Relaxed structures from a DFT study of the aqueous cleavage of the In-N bond of [In(OH)3-NH2]⁻ (a cluster model of InN in an alkali) by HF with H3O⁺; 3 further explicit waters, its parts already together

They can include metastable forms and fragments. Learned potentials proposed many of the starting structures.

The reactants' complex (1 F, 15 H, 1 In, 1 N and 7 O atoms, singlet), relaxed in B3LYP-D4 in a continuum of water:
25
pbc="F F F"
O -2.087 -0.923 1.922
In -0.417 -0.313 0.814
O 0.721 0.783 2.232
O -1.414 -1.39 -0.932
N 0.885 -2.156 1.086
F -0.239 2.002 -2.128
O -1.513 1.551 0.02
O 1.079 0.194 -0.843
O -1.525 0.021 -3.17
O 2.902 1.295 0.853
H -1.934 -0.717 2.856
H 0.251 1.59 2.491
H -1.467 -0.881 -1.798
H 1.855 -1.903 1.299
H 0.903 -2.737 0.244
H 1.863 0.591 -0.383
H -1.06 1.854 -0.832
H -1.446 2.293 0.642
H 2.131 1.143 1.484
H 0.688 0.921 -1.41
H -2.327 -1.639 -0.713
H -1.015 0.827 -2.87
H -0.999 -0.371 -3.882
H 3.611 0.711 1.163
H 0.552 -2.747 1.853

The products' complex (1 F, 15 H, 1 In, 1 N and 7 O atoms, singlet), relaxed in B3LYP-D4 in a continuum of water:
25
pbc="F F F"
O -0.139 -1.376 -1.398
In -1.653 -0.276 -0.463
O -3.657 -0.752 -0.663
O -1.622 -1.888 1.213
N 2.022 0.252 -1.103
F -1.606 1.171 -2.036
O -1.023 1.112 0.976
O 1.436 0.581 1.677
O 0.679 2.376 -2.455
O 0.882 -2.035 2.125
H -0.035 -2.235 -0.961
H -4.053 -0.178 -1.335
H -0.71 -1.969 1.616
H 2.929 -0.065 -1.457
H 1.27 -0.485 -1.249
H -2.219 -1.67 1.946
H -0.214 1.967 -2.299
H 0.649 3.231 -2.001
H -1.078 2.005 0.603
H 1.733 1.171 2.385
H 0.487 0.856 1.45
H 1.712 1.111 -1.604
H 2.075 0.45 -0.086
H 1.17 -1.087 2.06
H 0.963 -2.266 3.062

An intermediate (1 F, 15 H, 1 In, 1 N and 7 O atoms, singlet), relaxed in B3LYP-D4 in a continuum of water:
25
pbc="F F F"
O 1.27 -0.637 -2.117
In -0.35 -0.416 -0.77
O -1.731 -0.121 0.841
O 0.177 -2.494 0.111
N -0.641 1.712 -1.548
F -1.798 -1.251 -2.033
O -0.603 1.849 2.207
O 1.184 0.329 0.798
O 2.944 1.143 -1.112
O -1.383 -2.308 2.272
H 1.633 -1.533 -2.054
H -2.633 -0.038 0.498
H -0.342 -2.599 0.958
H -0.338 1.806 -2.521
H -0.101 2.387 -0.999
H 1.92 0.757 0.294
H -0.809 2.706 1.805
H -1.598 -1.429 1.833
H -1.17 1.184 1.717
H 0.745 1.024 1.349
H -0.102 -3.223 -0.466
H 3.845 0.793 -1.054
H 2.407 0.436 -1.588
H -0.907 -2.084 3.086
H -1.62 2.006 -1.505
